Relaxed structures: CaIn2As2O7

The amount of S in CaIn2As2O7 was varied, by putting it in place of one O atom (2-fold site) in cells of 48 and 12 atoms. In each cell the atoms and the lattice relaxed.

CaIn2As2O7 (R32), relaxed in PBEsol (VASP):
{"group": "R32", "cell": {"a": 5.404, "c": 24.943}, "sites": [["As", "6c", 0, 0, 0.2389], ["Ca", "3a", 0, 0, 0], ["In", "6c", 0, 0, 0.4212], ["O", "3b", 0, 0, 0.5], ["O", "18f", 0.0045, 0.2921, 0.725]]}

CaIn2As2O7 (R32), relaxed in LDA (our DFT code):
{"group": "R32", "cell": {"a": 5.342, "c": 24.206}, "sites": [["As", "6c", 0, 0, 0.2376], ["Ca", "3a", 0, 0, 0], ["In", "6c", 0, 0, 0.4195], ["O", "3b", 0, 0, 0.5], ["O", "18f", 0.0087, 0.2926, 0.7251]]}

CaIn2As2O7 (R32), relaxed in HSE12 (our DFT code):
{"group": "R32", "cell": {"a": 5.393, "c": 25.14}, "sites": [["As", "6c", 0, 0, 0.2404], ["Ca", "3a", 0, 0, 0], ["In", "6c", 0, 0, 0.4225], ["O", "3b", 0, 0, 0.5], ["O", "18f", 0.003, 0.2889, 0.2746]]}

S substituting for O (2-fold site) in CaIn2As2O7 (R32), 3.57% S, relaxed in HSE06 (our DFT code):
{"group": "R32", "cell": {"a": 10.806, "c": 25.796}, "sites": [["As", "6c", 0, 0, 0.2626], ["As", "18f", 0.0015, 0.5032, 0.744], ["Ca", "3b", 0, 0, 0.5], ["Ca", "9e", 0, 0.4976, 0.5], ["In", "6c", 0, 0, 0.0908], ["In", "18f", 0.0002, 0.4994, 0.9245], ["O", "9d", 0, 0.4773, 0], ["O", "18f", 0.0011, 0.8563, 0.7708], ["O", "18f", 0.0042, 0.3586, 0.2246], ["O", "18f", 0.018, 0.8308, 0.5586], ["O", "18f", 0.0276, 0.8353, 0.1163], ["S", "3a", 0, 0, 0]]}

S substituting for O (2-fold site) in CaIn2As2O7 (R32), 3.57% S, relaxed in PBEsol (VASP):
{"group": "R32", "cell": {"a": 10.798, "c": 25.351}, "sites": [["As", "6c", 0, 0, 0.2658], ["As", "18f", 0.0023, 0.5026, 0.7422], ["Ca", "3b", 0, 0, 0.5], ["Ca", "9e", 0, 0.4966, 0.5], ["In", "6c", 0, 0, 0.0927], ["In", "18f", 0.0007, 0.5002, 0.9242], ["O", "9d", 0, 0.4545, 0], ["O", "18f", 0.002, 0.3563, 0.224], ["O", "18f", 0.007, 0.8578, 0.7695], ["O", "18f", 0.0185, 0.8344, 0.5591], ["O", "18f", 0.0266, 0.833, 0.1175], ["S", "3a", 0, 0, 0]]}

S substituting for O (2-fold site) in CaIn2As2O7 (R32), 3.57% S, relaxed in r2SCAN (our DFT code):
{"group": "R32", "cell": {"a": 10.795, "c": 25.52}, "sites": [["As", "6c", 0, 0, 0.2641], ["As", "18f", 0.0012, 0.5025, 0.7432], ["Ca", "3b", 0, 0, 0.5], ["Ca", "9e", 0, 0.4968, 0.5], ["In", "6c", 0, 0, 0.092], ["In", "18f", 0.0008, 0.5006, 0.9239], ["O", "9d", 0, 0.4693, 0], ["O", "18f", 0.0031, 0.3577, 0.2243], ["O", "18f", 0.0053, 0.8583, 0.7704], ["O", "18f", 0.0189, 0.833, 0.5584], ["O", "18f", 0.028, 0.8341, 0.1169], ["S", "3a", 0, 0, 0]]}

S substituting for O (2-fold site) in CaIn2As2O7 (R32), 3.57% S, relaxed in LDA (our DFT code):
{"group": "R32", "cell": {"a": 10.673, "c": 24.621}, "sites": [["As", "6c", 0, 0, 0.267], ["As", "18f", 0.0022, 0.5017, 0.7411], ["Ca", "3b", 0, 0, 0.5], ["Ca", "9e", 0, 0.4967, 0.5], ["In", "6c", 0, 0, 0.095], ["In", "18f", 0.0011, 0.5012, 0.9227], ["O", "9d", 0, 0.4542, 0], ["O", "18f", 0.0004, 0.3555, 0.224], ["O", "18f", 0.0097, 0.86, 0.7694], ["O", "18f", 0.0204, 0.8366, 0.5593], ["O", "18f", 0.0273, 0.8315, 0.1177], ["S", "3a", 0, 0, 0]]}

S substituting for O (2-fold site) in CaIn2As2O7 (R32), 3.57% S, relaxed in HSE12 (our DFT code):
{"group": "R32", "cell": {"a": 10.783, "c": 25.717}, "sites": [["As", "6c", 0, 0, 0.2624], ["As", "18f", 0.0014, 0.5032, 0.744], ["Ca", "3b", 0, 0, 0.5], ["Ca", "9e", 0, 0.4977, 0.5], ["In", "6c", 0, 0, 0.0908], ["In", "18f", 0.0002, 0.4994, 0.9243], ["O", "9d", 0, 0.4802, 0], ["O", "18f", 0.0007, 0.8563, 0.771], ["O", "18f", 0.0042, 0.3588, 0.2247], ["O", "18f", 0.0182, 0.8306, 0.5585], ["O", "18f", 0.0278, 0.8354, 0.1161], ["S", "3a", 0, 0, 0]]}

S substituting for O (2-fold site) in CaIn2As2O7 (R32), 14.3% S, relaxed in HSE06 (our DFT code):
{"group": "R32", "cell": {"a": 5.405, "c": 27.684}, "sites": [["As", "6c", 0, 0, 0.2482], ["Ca", "3a", 0, 0, 0], ["In", "6c", 0, 0, 0.4148], ["O", "18f", 0.0058, 0.2907, 0.28], ["S", "3b", 0, 0, 0.5]]}

S substituting for O (2-fold site) in CaIn2As2O7 (R32), 14.3% S, relaxed in PBEsol (VASP):
{"group": "R32", "cell": {"a": 5.403, "c": 27.327}, "sites": [["As", "6c", 0, 0, 0.2465], ["Ca", "3a", 0, 0, 0], ["In", "6c", 0, 0, 0.4136], ["O", "18f", 0.0018, 0.2905, 0.7198], ["S", "3b", 0, 0, 0.5]]}

S substituting for O (2-fold site) in CaIn2As2O7 (R32), 14.3% S, relaxed in r2SCAN (our DFT code):
{"group": "R32", "cell": {"a": 5.399, "c": 27.55}, "sites": [["As", "6c", 0, 0, 0.2478], ["Ca", "3a", 0, 0, 0], ["In", "6c", 0, 0, 0.4142], ["O", "18f", 0.0022, 0.2891, 0.2804], ["S", "3b", 0, 0, 0.5]]}

S substituting for O (2-fold site) in CaIn2As2O7 (R32), 14.3% S, relaxed in LDA (our DFT code):
{"group": "R32", "cell": {"a": 5.338, "c": 26.696}, "sites": [["As", "6c", 0, 0, 0.2459], ["Ca", "3a", 0, 0, 0], ["In", "6c", 0, 0, 0.412], ["O", "18f", 0.0055, 0.2912, 0.7196], ["S", "3b", 0, 0, 0.5]]}

S substituting for O (2-fold site) in CaIn2As2O7 (R32), 14.3% S, relaxed in HSE12 (our DFT code):
{"group": "R32", "cell": {"a": 5.393, "c": 27.602}, "sites": [["As", "6c", 0, 0, 0.2482], ["Ca", "3a", 0, 0, 0], ["In", "6c", 0, 0, 0.4148], ["O", "18f", 0.0062, 0.2906, 0.28], ["S", "3b", 0, 0, 0.5]]}
